Relaxed point defects in Mg2Zr5O12 (P-1)

Each is one defect in a periodic cell, named by the atoms that it adds and removes. Nearby atoms may have rearranged, and its site needn't be the most stable one. Unless it was free, the lattice is the bulk crystal's, which may come from another functional.

Zr in place of one O atom (Mg12O71Zr31, charge +3, atomic moments summing to 0.5 μB), loosely relaxed in r2SCAN:
114
Lattice="-7.0228 6.0983 -0.0098 2.0419 2.3802 -12.0148 -11.1896 -6.0944 0.0055" pbc="T T T"
O -8.713 4.879 -11.571
O -7.702 -1.209 -11.463
O -10.862 3.385 -11.522
O -4.737 3.38 -11.5
O -2.59 4.765 -11.525
Mg -6.629 4.137 -11.449
Mg -0.62 4.174 -11.407
O -9.978 -2.701 -11.311
Mg -5.657 -1.826 -11.333
Zr -4.756 1.293 -10.967
O -6.773 1.581 -10.958
Zr -10.82 1.305 -10.921
O -0.728 1.548 -10.922
O -12.852 1.655 -10.918
Zr -5.719 7.382 -10.833
O -4.334 -0.538 -10.052
O -10.364 -0.504 -10
O -5.145 5.579 -9.998
Zr -9.633 4.337 -9.867
Zr -3.53 4.251 -9.816
Zr -8.667 -1.762 -9.706
O -3.331 2.198 -9.707
O -15.453 2.283 -9.674
O -9.386 2.293 -9.739
O -7.249 3.869 -9.441
O -1.256 3.85 -9.371
O -6.351 -2.204 -9.314
Zr -7.492 1.866 -9.063
Zr -1.435 1.822 -9.036
Zr -13.564 1.877 -8.984
O -7.803 -0.183 -8.584
O -11.617 1.338 -8.581
O -5.557 1.326 -8.554
O 0.537 1.294 -8.606
O -8.732 5.845 -8.628
O -13.827 -0.222 -8.54
Zr -11.499 -0.735 -8.191
Zr -5.389 -0.712 -8.172
Zr -6.319 5.315 -8.244
O -9.736 -1.956 -7.892
O -4.58 4.071 -7.936
O -10.672 4.155 -7.935
Mg -9.512 -3.873 -7.139
O -2.235 1.849 -7.081
O -8.387 1.951 -7.11
O -14.478 2.079 -7.099
Mg -4.384 2.213 -7.101
Mg -10.508 2.277 -7.118
O -12.538 -1.507 -6.562
Zr -14.575 -0.633 -6.62
Zr -2.46 -0.532 -6.646
Zr -8.553 -0.395 -6.62
O -7.442 4.681 -6.6
O -5.242 6.253 -6.617
O -6.529 -1.297 -6.532
O -10.461 0.225 -6.537
O -4.332 0.184 -6.501
O -11.868 2.312 -5.563
Zr -6.724 -3.047 -5.463
O -5.73 2.203 -5.497
O -3.534 3.691 -5.523
O -10.77 -3.966 -5.423
O -8.76 -2.081 -5.393
Zr -1.521 2.838 -5.402
Zr -7.655 2.891 -5.429
O -9.648 3.841 -5.427
Mg -6.718 6.151 -5.255
Mg -11.741 0.101 -4.997
Mg -5.711 0.12 -4.959
O -13.794 0.452 -5.015
O -1.709 0.44 -4.928
O -7.799 0.56 -4.941
O -6.399 4.403 -4.182
O -11.58 -1.762 -4.089
O -5.541 -1.719 -4.058
Zr -4.575 2.956 -3.915
Zr -10.848 3.114 -3.88
Zr -9.814 -2.863 -3.849
O -10.637 1.062 -3.564
O -7.571 -3.42 -3.535
O -8.41 2.594 -3.476
O -4.538 0.96 -3.446
O -2.345 2.541 -3.449
Zr -14.435 0.694 -3.096
Zr -8.719 0.517 -3.023
Zr -2.558 0.464 -2.974
O -14.798 -1.445 -2.828
O -8.924 -1.464 -2.54
O -9.9 4.546 -2.53
Zr -5.57 5.366 -2.544
O -0.626 0.023 -2.298
O -12.769 0.07 -2.262
O -6.813 0.18 -2.291
Zr -6.587 -1.892 -2.154
O -10.999 -3.274 -2.063
Zr -12.67 -1.969 -2.145
O -12.03 2.803 -2.056
Zr -7.814 3.97 -2.097
O -5.68 3.072 -2.026
O -15.796 0.952 -1.526
O -3.275 0.886 -1.116
O -9.38 0.973 -1.149
Zr -5.324 1.103 -1.105
Zr -11.408 1.107 -1.037
Zr -10.686 -4.801 -0.793
O -5.337 -0.986 -0.571
O -7.499 -2.502 -0.46
Mg -9.513 -1.804 -0.516
Mg -3.505 -1.817 -0.47
O -11.395 -1.04 -0.505
O -13.621 -2.468 -0.435
O -6.202 5.2 -0.42
O -8.437 3.591 -0.295
Mg -15.615 -1.951 -0.204

Zr in place of one O atom (Mg12O71Zr31, charge +1, atomic moments summing to 0.8 μB), loosely relaxed in r2SCAN:
114
Lattice="-7.0228 6.0983 -0.0098 2.0419 2.3802 -12.0148 -11.1896 -6.0944 0.0055" pbc="T T T"
O -8.715 4.865 -11.563
O -7.709 -1.191 -11.466
O -10.868 3.379 -11.514
O -4.748 3.384 -11.498
Mg -6.637 4.138 -11.452
Mg -12.737 4.18 -11.486
O -2.591 4.784 -11.515
Mg -0.615 4.194 -11.418
O -9.973 -2.678 -11.323
Zr -4.759 1.287 -10.965
O -6.777 1.569 -10.954
Zr -10.825 1.292 -10.943
O -0.747 1.549 -10.936
O -12.862 1.601 -10.907
Zr -5.728 7.392 -10.881
O -10.365 -0.487 -9.992
O -4.29 -0.516 -10.036
O -5.166 5.59 -10.002
Zr -9.635 4.325 -9.863
Zr -3.547 4.27 -9.816
Zr -8.67 -1.766 -9.748
O -3.333 2.218 -9.714
O -15.459 2.281 -9.681
O -9.39 2.277 -9.736
O -7.252 3.859 -9.434
O -1.242 3.858 -9.366
O -6.337 -2.215 -9.345
Zr -7.497 1.858 -9.05
Zr -1.436 1.832 -9.042
Zr -13.57 1.872 -8.992
O -7.794 -0.199 -8.58
O -5.554 1.317 -8.565
O 0.524 1.31 -8.601
O -8.719 5.845 -8.624
O -13.841 -0.22 -8.541
O -11.628 1.337 -8.542
Zr -11.494 -0.73 -8.178
Zr -5.386 -0.728 -8.19
Zr -6.332 5.333 -8.234
O -9.732 -1.952 -7.902
O -10.666 4.141 -7.94
O -4.597 4.083 -7.942
Mg -9.519 -3.86 -7.138
O -8.379 1.947 -7.107
O -2.264 1.871 -7.099
O -14.473 2.061 -7.104
Mg -4.389 2.223 -7.104
Mg -10.488 2.271 -7.107
O -12.551 -1.469 -6.556
Zr -14.576 -0.585 -6.597
Zr -2.444 -0.527 -6.639
Zr -8.538 -0.442 -6.613
O -7.434 4.688 -6.586
O -5.255 6.266 -6.622
O -6.512 -1.334 -6.545
O -10.44 0.208 -6.515
O -4.328 0.168 -6.515
O -11.837 2.316 -5.559
O -10.811 -3.923 -5.506
O -5.729 2.187 -5.543
Zr -13.731 3.011 -5.456
O -3.555 3.73 -5.533
O -8.734 -2.144 -5.41
Zr -7.639 2.896 -5.401
Zr -1.544 2.851 -5.399
O -9.645 3.849 -5.435
Mg -6.673 6.205 -5.165
Mg -11.751 0.086 -4.979
Mg -5.692 0.129 -4.961
O -13.785 0.514 -5.003
O -7.789 0.53 -4.931
O -1.72 0.459 -4.939
O -6.476 4.301 -4.159
O -11.605 -1.784 -4.1
O -5.523 -1.714 -4.058
Zr -4.62 3.03 -3.902
Zr -10.812 3.108 -3.869
Zr -9.809 -2.95 -3.847
O -10.639 1.049 -3.563
O -7.53 -3.391 -3.497
O -2.329 2.536 -3.451
O -8.471 2.584 -3.465
O -4.565 0.999 -3.427
Zr -8.729 0.495 -3.021
Zr -2.573 0.484 -2.973
Zr -14.477 0.728 -3.04
O -14.727 -1.444 -2.888
O -8.915 -1.478 -2.55
O -9.906 4.566 -2.54
Zr -5.55 5.407 -2.546
O -0.658 0.032 -2.327
O -12.739 0.082 -2.286
O -6.823 0.185 -2.274
Zr -12.673 -1.951 -2.18
Zr -6.571 -1.879 -2.155
Zr -7.774 4.001 -2.108
O -10.977 -3.234 -2.039
O -11.993 2.821 -2.041
O -5.68 3.064 -1.972
O -15.62 0.879 -1.272
O -9.392 0.936 -1.138
O -3.281 0.904 -1.112
Zr -5.323 1.12 -1.106
Zr -11.414 1.094 -1.037
Zr -10.65 -4.827 -0.848
O -5.332 -0.983 -0.564
O -7.487 -2.499 -0.461
Mg -9.523 -1.814 -0.527
Mg -3.504 -1.839 -0.489
O -11.4 -1.03 -0.491
O -13.623 -2.461 -0.45
O -6.298 5.165 -0.413
Mg -15.643 -1.934 -0.268
O -8.47 3.57 -0.317

Zr in place of one O atom (Mg12O71Zr31, charge +5, atomic moments summing to 0.8 μB), loosely relaxed in r2SCAN:
114
Lattice="-7.0228 6.0983 -0.0098 2.0419 2.3802 -12.0148 -11.1896 -6.0944 0.0055" pbc="T T T"
O -7.591 -1.406 -11.577
O -8.645 4.922 -11.558
O -10.764 3.431 -11.471
O -4.749 3.388 -11.485
O -2.617 4.825 -11.546
Mg -6.597 4.224 -11.426
Mg -0.665 4.151 -11.416
O -10 -2.689 -11.329
Mg -5.545 -1.818 -11.195
Zr -4.758 1.292 -10.957
O -6.789 1.519 -10.968
Zr -10.739 1.342 -10.896
O -0.734 1.57 -10.866
O -12.748 1.749 -10.905
Zr -5.758 7.41 -10.707
O -10.244 -0.472 -9.989
O -4.311 -0.52 -10.032
O -5.171 5.578 -9.981
Zr -3.532 4.268 -9.838
Zr -9.579 4.36 -9.847
Zr -8.59 -1.752 -9.707
O -3.315 2.219 -9.705
O -15.422 2.29 -9.681
O -9.368 2.317 -9.68
O -7.235 3.875 -9.428
O -1.229 3.871 -9.396
O -6.336 -2.201 -9.275
Zr -7.467 1.865 -9.071
Zr -13.532 1.87 -8.969
Zr -1.451 1.852 -8.976
O -13.826 -0.225 -8.581
O -7.744 -0.19 -8.583
O -11.597 1.308 -8.575
O 0.559 1.306 -8.574
O -5.528 1.36 -8.574
O -8.709 5.871 -8.595
Zr -11.449 -0.755 -8.211
Zr -5.372 -0.678 -8.168
Zr -6.323 5.312 -8.213
O -9.679 -1.979 -7.909
O -4.558 4.089 -7.925
O -10.665 4.171 -7.934
Mg -9.48 -3.869 -7.064
O -8.387 1.913 -7.12
O -14.434 2.004 -7.065
Mg -4.374 2.226 -7.1
Mg -10.501 2.27 -7.137
O -2.224 1.868 -7.038
Zr -14.564 -0.649 -6.678
O -12.515 -1.518 -6.571
Zr -2.485 -0.543 -6.629
Zr -8.542 -0.428 -6.62
O -7.458 4.668 -6.595
O -6.516 -1.282 -6.528
O -10.434 0.198 -6.545
O -4.342 0.209 -6.504
O -5.237 6.234 -6.542
O -11.87 2.248 -5.552
Zr -6.691 -2.994 -5.477
O -5.743 2.219 -5.493
Zr -7.696 2.858 -5.472
O -3.528 3.7 -5.501
O -9.678 3.829 -5.458
O -8.763 -2.147 -5.375
Zr -1.514 2.856 -5.353
O -10.766 -4.023 -5.317
Mg -6.794 6.125 -5.278
Mg -11.697 0.04 -5.029
Mg -5.718 0.108 -4.956
O -13.754 0.335 -4.98
O -1.736 0.435 -4.887
O -7.8 0.524 -4.939
O -6.486 4.41 -4.169
O -5.51 -1.727 -4.076
O -11.582 -1.789 -4.046
Zr -4.582 2.918 -3.942
Zr -10.862 3.05 -3.897
Zr -9.792 -2.944 -3.765
O -8.564 2.53 -3.589
O -7.457 -3.414 -3.535
O -4.547 0.944 -3.469
O -10.723 0.964 -3.48
O -2.397 2.571 -3.393
Zr -14.39 0.699 -3.207
Zr -8.745 0.457 -3.039
Zr -2.604 0.455 -2.963
O -14.922 -1.355 -2.788
O -16.435 1.113 -2.841
O -8.922 -1.511 -2.507
O -9.972 4.531 -2.527
Zr -5.717 5.212 -2.492
O -6.825 0.162 -2.307
O -0.708 -0.084 -2.198
Zr -12.666 -1.915 -2.109
Zr -6.551 -1.898 -2.14
O -12.938 0.146 -2.065
O -5.782 3.017 -2.071
Zr -8.024 3.819 -2.138
O -11.042 -3.186 -1.961
O -11.995 2.821 -2.045
O -9.288 1.156 -1.206
O -3.328 0.864 -1.101
Zr -5.38 1.117 -1.096
Zr -11.351 1.16 -1.029
Zr -10.816 -4.802 -0.82
O -7.47 -2.558 -0.46
Mg -9.5 -1.887 -0.52
O -11.342 -0.984 -0.521
O -5.363 -0.972 -0.55
O -17.055 -0.658 -0.47
O -13.57 -2.475 -0.409
Mg -3.535 -1.745 -0.424
Mg -15.487 -1.889 -0.162
O -8.332 3.699 -0.246

Zr in place of one O atom (Mg12O71Zr31, charge -1, atomic moments summing to 0.8 μB), loosely relaxed in r2SCAN:
114
Lattice="-7.0228 6.0983 -0.0098 2.0419 2.3802 -12.0148 -11.1896 -6.0944 0.0055" pbc="T T T"
O -2.606 4.833 -11.551
O -8.74 4.86 -11.583
O -10.882 3.375 -11.498
O -4.764 3.389 -11.507
Mg -12.76 4.111 -11.541
Mg -6.66 4.116 -11.486
O -7.695 -1.219 -11.449
Mg -0.622 4.14 -11.442
O -9.947 -2.677 -11.337
Zr -4.761 1.291 -10.978
O -6.787 1.544 -10.958
O -0.755 1.591 -10.992
Zr -10.823 1.279 -10.894
O -12.856 1.574 -10.896
Zr -5.717 7.395 -10.919
O -4.247 -0.472 -10.01
O -5.126 5.611 -10.01
O -10.321 -0.474 -9.907
Zr -9.637 4.332 -9.878
Zr -3.512 4.312 -9.819
Zr -8.669 -1.768 -9.746
O -3.334 2.249 -9.729
O -15.463 2.277 -9.671
O -9.381 2.288 -9.727
O -7.223 3.848 -9.473
O -1.241 3.874 -9.395
O -6.297 -2.226 -9.338
Zr -1.439 1.832 -9.083
Zr -13.585 1.848 -8.971
Zr -7.488 1.86 -9.046
O 0.516 1.327 -8.674
O -8.687 5.839 -8.674
O -7.774 -0.205 -8.578
O -5.552 1.32 -8.558
O -13.824 -0.215 -8.469
O -11.625 1.347 -8.546
Zr -6.315 5.341 -8.279
Zr -5.382 -0.725 -8.187
Zr -11.531 -0.728 -8.148
O -9.728 -1.949 -7.867
O -4.593 4.051 -7.939
O -10.649 4.164 -7.936
Mg -9.492 -3.867 -7.216
O -2.17 1.805 -7.123
O -8.422 1.964 -7.131
O -14.462 2.247 -7.122
Mg -4.38 2.207 -7.079
Mg -10.502 2.287 -7.126
O -5.201 6.315 -6.783
Zr -2.402 -0.479 -6.66
Zr -8.548 -0.436 -6.61
O -7.403 4.722 -6.613
O -12.543 -1.549 -6.54
O -6.493 -1.235 -6.505
O -10.462 0.22 -6.51
O -4.294 0.205 -6.508
Zr -14.629 -0.74 -6.434
O -5.798 2.251 -5.587
O -11.808 2.405 -5.573
O -10.703 -3.934 -5.515
O -3.481 3.503 -5.537
Zr -6.694 -3.032 -5.431
Zr -1.465 2.776 -5.353
Zr -7.715 2.886 -5.379
O -9.633 3.914 -5.422
O -8.692 -2.043 -5.328
Mg -6.55 6.181 -5.245
O -13.671 0.515 -5.093
Mg -11.72 0.025 -4.96
Mg -5.688 0.185 -4.958
O -1.671 0.496 -4.942
O -7.825 0.609 -4.936
O -11.564 -1.813 -4.073
O -6.714 4.297 -4.122
O -5.542 -1.68 -4.039
Zr -10.811 3.117 -3.861
Zr -4.768 3.217 -3.934
Zr -9.76 -2.995 -3.797
O -10.671 1.029 -3.569
O -7.52 -3.477 -3.515
O -4.565 1.082 -3.463
O -2.156 2.538 -3.383
O -8.588 2.575 -3.431
Zr -14.598 0.553 -3.214
Zr -8.754 0.479 -3.021
Zr -2.623 0.544 -3.001
O -9.933 4.612 -2.553
Zr -5.608 5.46 -2.633
O -14.811 -1.618 -2.45
O -8.857 -1.503 -2.526
O -12.799 0.07 -2.311
O -6.842 0.16 -2.301
Zr -6.603 -1.91 -2.16
O -0.726 0.073 -2.234
Zr -12.655 -1.957 -2.118
Zr -7.821 4.023 -2.111
O -11.968 2.848 -2.044
O -5.906 2.968 -2.011
O -10.871 -3.145 -1.941
O -15.603 0.807 -1.237
O -9.436 0.913 -1.151
O -3.331 0.927 -1.133
Zr -11.473 1.08 -1.066
Zr -5.368 1.149 -1.14
Zr -10.593 -4.86 -0.894
O -5.365 -0.985 -0.573
Mg -9.55 -1.857 -0.529
Mg -3.536 -1.843 -0.516
O -11.401 -0.993 -0.467
O -7.481 -2.531 -0.438
Mg -15.532 -1.893 -0.384
O -6.3 5.102 -0.418
O -13.492 -2.528 -0.329
O -8.514 3.558 -0.314

Zr in place of one O atom (Mg12O71Zr31, charge -3, atomic moments summing to 0.6 μB), loosely relaxed in r2SCAN:
114
Lattice="-7.0228 6.0983 -0.0098 2.0419 2.3802 -12.0148 -11.1896 -6.0944 0.0055" pbc="T T T"
O -8.726 4.831 -11.573
O -7.696 -1.214 -11.459
O -10.88 3.379 -11.493
O -4.761 3.399 -11.491
Mg -12.764 4.098 -11.548
Mg -6.666 4.099 -11.488
O -2.606 4.869 -11.549
O -9.957 -2.669 -11.35
Mg -0.609 4.199 -11.45
Zr -4.755 1.296 -10.964
O -6.785 1.552 -10.958
O -0.777 1.555 -10.999
Zr -5.729 7.399 -10.952
Zr -10.819 1.284 -10.918
O -12.843 1.55 -10.874
O -4.207 -0.451 -9.989
O -5.123 5.628 -10.005
O -10.348 -0.476 -9.924
Zr -9.631 4.322 -9.878
Zr -8.686 -1.774 -9.778
Zr -3.509 4.331 -9.819
O -15.447 2.282 -9.711
O -9.374 2.274 -9.736
O -3.337 2.267 -9.711
O -7.216 3.837 -9.466
O -6.263 -2.225 -9.364
O -1.232 3.877 -9.408
Zr -1.434 1.839 -9.092
Zr -13.584 1.852 -8.959
Zr -7.488 1.85 -9.038
O 0.518 1.352 -8.681
O -8.665 5.833 -8.682
O -7.78 -0.215 -8.603
O -5.554 1.304 -8.559
O -13.817 -0.209 -8.48
O -11.625 1.355 -8.508
Zr -6.321 5.358 -8.29
Zr -5.382 -0.746 -8.174
Zr -11.535 -0.72 -8.136
O -9.725 -1.942 -7.867
O -4.596 4.051 -7.948
O -10.644 4.151 -7.936
Mg -9.495 -3.866 -7.199
O -14.476 2.289 -7.157
O -2.161 1.789 -7.137
O -8.429 1.94 -7.135
Mg -4.369 2.202 -7.088
Mg -10.514 2.293 -7.079
O -5.194 6.318 -6.82
Zr -2.387 -0.48 -6.662
O -12.559 -1.558 -6.562
Zr -8.53 -0.428 -6.613
O -7.396 4.737 -6.617
O -6.495 -1.231 -6.505
O -10.459 0.211 -6.49
O -4.283 0.196 -6.513
Zr -14.646 -0.763 -6.409
O -10.728 -3.949 -5.554
O -5.806 2.242 -5.639
O -3.48 3.469 -5.559
O -11.825 2.381 -5.532
Zr -6.784 -3.098 -5.373
Zr -7.713 2.875 -5.355
O -9.642 3.896 -5.443
O -8.677 -1.973 -5.28
Zr -1.458 2.775 -5.343
Mg -6.518 6.18 -5.244
O -13.664 0.518 -5.113
Mg -5.681 0.173 -4.97
Mg -11.723 0.051 -4.943
O -1.695 0.49 -4.948
O -7.816 0.626 -4.926
O -11.578 -1.805 -4.099
O -6.763 4.277 -4.135
O -5.547 -1.677 -4.027
Zr -4.803 3.233 -3.954
Zr -10.822 3.118 -3.858
Zr -9.701 -3.047 -3.81
O -10.696 1.016 -3.513
O -4.581 1.071 -3.455
O -2.128 2.525 -3.382
O -8.642 2.568 -3.426
O -7.44 -3.449 -3.343
Zr -14.659 0.556 -3.24
Zr -8.759 0.461 -3.022
Zr -2.63 0.549 -2.997
O -9.937 4.628 -2.558
Zr -5.635 5.432 -2.635
O -14.795 -1.629 -2.523
O -8.852 -1.501 -2.497
O -12.829 0.097 -2.301
O -0.744 0.091 -2.256
O -6.854 0.178 -2.274
Zr -12.651 -1.938 -2.166
Zr -6.583 -1.893 -2.144
Zr -7.809 4.028 -2.11
O -10.877 -3.144 -1.952
O -11.905 2.897 -1.994
O -5.906 2.952 -2.002
O -15.566 0.727 -1.162
O -9.433 0.899 -1.148
O -3.323 0.957 -1.123
Zr -11.469 1.074 -1.093
Zr -5.358 1.167 -1.136
Zr -10.567 -4.873 -0.948
Mg -9.544 -1.858 -0.538
O -11.395 -0.988 -0.478
O -5.353 -0.964 -0.542
Mg -10.57 4.215 -0.546
O -13.502 -2.493 -0.358
O -7.459 -2.525 -0.405
Mg -15.531 -1.84 -0.41
O -6.33 5.082 -0.434
O -8.519 3.534 -0.305

Zr in place of one Mg atom (Mg11O72Zr31, charge +2), loosely relaxed in r2SCAN:
114
Lattice="-7.0228 6.0983 -0.0098 2.0419 2.3802 -12.0148 -11.1896 -6.0944 0.0055" pbc="T T T"
O -7.742 -1.137 -11.557
O -8.643 4.81 -11.595
O -2.607 4.849 -11.551
O -9.858 -2.701 -11.491
O -10.843 3.379 -11.506
O -4.776 3.361 -11.487
Mg -6.622 4.201 -11.465
Mg -0.548 4.216 -11.462
Mg -5.657 -1.873 -11.436
Zr -5.702 7.366 -10.955
Zr -10.902 1.288 -10.882
Zr -4.707 1.297 -10.91
O -12.91 1.511 -10.93
O -6.792 1.453 -10.896
O -0.699 1.497 -10.938
O -4.294 -0.548 -10.069
O -10.375 -0.534 -10.032
O -5.222 5.569 -10.044
Zr -9.595 4.304 -9.87
Zr -8.677 -1.788 -9.826
Zr -3.524 4.311 -9.845
O -15.48 2.261 -9.711
O -9.375 2.25 -9.737
O -3.303 2.251 -9.72
O -6.354 -2.233 -9.421
O -7.264 3.84 -9.407
O -1.201 3.848 -9.395
Zr -13.594 1.844 -9.033
Zr -1.404 1.833 -9.042
Zr -7.51 1.852 -8.968
O -13.838 -0.234 -8.582
O -7.792 -0.23 -8.588
O -11.614 1.32 -8.591
O -5.539 1.3 -8.577
O 0.532 1.295 -8.555
O -8.735 5.856 -8.623
Zr -11.481 -0.756 -8.178
Zr -5.395 -0.77 -8.188
Zr -6.326 5.336 -8.196
O -10.663 4.122 -7.958
O -9.704 -1.974 -7.934
O -4.587 4.121 -7.936
Mg -9.525 -3.869 -7.108
O -14.448 1.908 -7.085
O -8.377 1.911 -7.072
O -2.312 1.895 -7.102
Mg -10.487 2.245 -7.098
Mg -4.412 2.236 -7.106
O -6.512 -1.458 -6.581
O -12.587 -1.449 -6.566
Zr -14.59 -0.519 -6.608
Zr -8.526 -0.538 -6.627
Zr -2.451 -0.5 -6.637
O -7.466 4.663 -6.588
O -10.426 0.153 -6.509
O -4.357 0.153 -6.519
O -5.303 6.247 -6.507
O -10.878 -3.858 -5.543
O -11.809 2.222 -5.51
O -5.761 2.229 -5.528
O -9.654 3.841 -5.453
O -8.702 -2.28 -5.437
Zr -13.713 2.892 -5.401
Zr -1.607 2.889 -5.416
Zr -7.642 2.95 -5.406
O -3.589 3.821 -5.441
Mg -5.679 0.142 -4.952
Mg -11.761 0.138 -4.919
O -7.794 0.431 -4.917
O -13.87 0.477 -4.916
O -1.726 0.479 -4.935
Mg -6.65 6.237 -4.948
O -11.594 -1.751 -4.07
O -5.48 -1.73 -4.084
O -6.465 4.358 -4.09
Zr -9.869 -2.963 -3.898
Zr -10.752 3.146 -3.855
Zr -4.717 3.136 -3.841
O -16.714 1.097 -3.482
O -4.561 1.074 -3.482
O -7.396 -3.468 -3.402
O -10.605 1.081 -3.435
O -8.382 2.617 -3.421
O -2.322 2.616 -3.421
Zr -2.62 0.534 -2.99
Zr -14.762 0.578 -2.98
Zr -8.631 0.583 -3.029
O -8.881 -1.476 -2.659
O -14.958 -1.457 -2.615
O -9.827 4.624 -2.626
O -12.87 0.131 -2.281
O -6.78 0.133 -2.275
O -0.711 0.153 -2.297
Zr -12.736 -1.924 -2.18
Zr -6.472 -1.909 -2.192
Zr -7.5 4.189 -2.159
O -11.849 2.923 -1.981
O -5.8 2.915 -1.978
O -10.863 -3.1 -1.927
Zr -10.485 -5.008 -1.066
O -15.481 0.941 -1.088
O -3.308 0.886 -1.098
Zr -11.44 1.111 -1.073
Zr -5.332 1.109 -1.056
O -9.412 0.589 -1.038
Zr -9.552 -1.727 -0.654
Mg -10.474 4.249 -0.562
O -7.514 -2.432 -0.494
Mg -15.637 -1.86 -0.549
O -11.472 -0.995 -0.476
O -5.317 -1.012 -0.509
O -8.436 3.578 -0.483
O -6.291 5.105 -0.54
O -13.576 -2.467 -0.444

Zr in place of one Mg atom (Mg11O72Zr31, charge +1, atomic moments summing to 0.7 μB), loosely relaxed in r2SCAN:
114
Lattice="-7.0228 6.0983 -0.0098 2.0419 2.3802 -12.0148 -11.1896 -6.0944 0.0055" pbc="T T T"
O -7.744 -1.141 -11.562
O -8.628 4.775 -11.598
O -2.616 4.85 -11.553
O -9.87 -2.701 -11.496
O -10.855 3.391 -11.481
O -4.775 3.363 -11.487
Mg -6.622 4.196 -11.467
Mg -0.548 4.245 -11.468
Mg -5.661 -1.854 -11.446
Zr -5.71 7.369 -10.965
Zr -10.931 1.308 -10.858
Zr -4.725 1.298 -10.917
O -12.956 1.507 -10.921
O -6.8 1.458 -10.892
O -0.708 1.47 -10.937
O -4.301 -0.535 -10.065
O -10.386 -0.536 -10.018
O -5.222 5.579 -10.044
Zr -9.609 4.3 -9.89
Zr -3.526 4.312 -9.85
Zr -8.689 -1.775 -9.843
O -15.502 2.271 -9.705
O -9.401 2.26 -9.679
O -3.31 2.251 -9.72
O -6.356 -2.231 -9.419
O -7.253 3.84 -9.402
O -1.209 3.843 -9.402
Zr -1.413 1.828 -9.043
Zr -13.614 1.85 -9.035
Zr -7.517 1.854 -8.978
O -13.849 -0.235 -8.586
O -7.796 -0.23 -8.583
O -11.641 1.319 -8.575
O -5.546 1.306 -8.565
O -8.741 5.854 -8.627
O 0.523 1.295 -8.547
Zr -11.483 -0.76 -8.179
Zr -5.398 -0.764 -8.19
Zr -6.332 5.336 -8.198
O -10.672 4.136 -7.95
O -9.708 -1.975 -7.933
O -4.591 4.12 -7.94
Mg -9.525 -3.869 -7.109
O -14.452 1.896 -7.08
O -8.375 1.92 -7.065
O -2.311 1.893 -7.102
Mg -10.483 2.249 -7.113
Mg -4.414 2.241 -7.097
O -12.593 -1.456 -6.578
O -6.509 -1.465 -6.585
Zr -14.588 -0.52 -6.613
Zr -8.524 -0.547 -6.629
Zr -2.455 -0.494 -6.638
O -7.467 4.674 -6.585
O -10.422 0.152 -6.515
O -4.361 0.161 -6.513
O -5.3 6.242 -6.508
O -10.879 -3.874 -5.553
O -8.695 -2.301 -5.459
O -11.796 2.221 -5.517
O -5.763 2.234 -5.521
Zr -13.699 2.882 -5.401
Zr -1.603 2.893 -5.397
Zr -7.643 2.956 -5.405
O -3.592 3.815 -5.448
O -9.651 3.856 -5.446
Mg -6.651 6.239 -4.952
Mg -11.75 0.138 -4.929
Mg -5.676 0.144 -4.944
O -7.786 0.421 -4.925
O -13.851 0.465 -4.925
O -1.729 0.488 -4.933
O -11.575 -1.763 -4.117
O -5.472 -1.731 -4.09
O -6.466 4.364 -4.089
Zr -9.863 -2.966 -3.915
Zr -10.742 3.144 -3.844
Zr -4.704 3.142 -3.831
O -16.714 1.102 -3.485
O -10.596 1.076 -3.45
O -4.55 1.077 -3.482
O -7.371 -3.486 -3.416
O -8.381 2.614 -3.426
O -2.314 2.629 -3.41
Zr -14.762 0.556 -2.986
Zr -8.625 0.57 -3.034
Zr -2.606 0.556 -2.981
O -8.825 -1.489 -2.711
O -14.986 -1.453 -2.619
O -9.812 4.633 -2.626
O -6.762 0.13 -2.291
O -0.703 0.16 -2.297
Zr -6.468 -1.924 -2.193
O -12.898 0.16 -2.249
Zr -7.504 4.194 -2.163
Zr -12.652 -1.889 -2.146
O -11.828 2.926 -1.977
O -5.809 2.91 -1.98
O -10.849 -3.104 -1.937
Zr -10.472 -5 -1.063
O -15.476 0.936 -1.089
O -3.309 0.889 -1.091
Zr -11.42 1.044 -1.113
Zr -5.331 1.105 -1.056
O -9.353 0.586 -1.035
Zr -9.584 -1.691 -0.7
Mg -15.628 -1.861 -0.561
Mg -10.487 4.212 -0.566
O -7.527 -2.42 -0.499
O -5.32 -1.012 -0.506
O -8.433 3.574 -0.487
O -6.294 5.105 -0.543
O -13.587 -2.452 -0.428
O -11.488 -1.022 -0.316
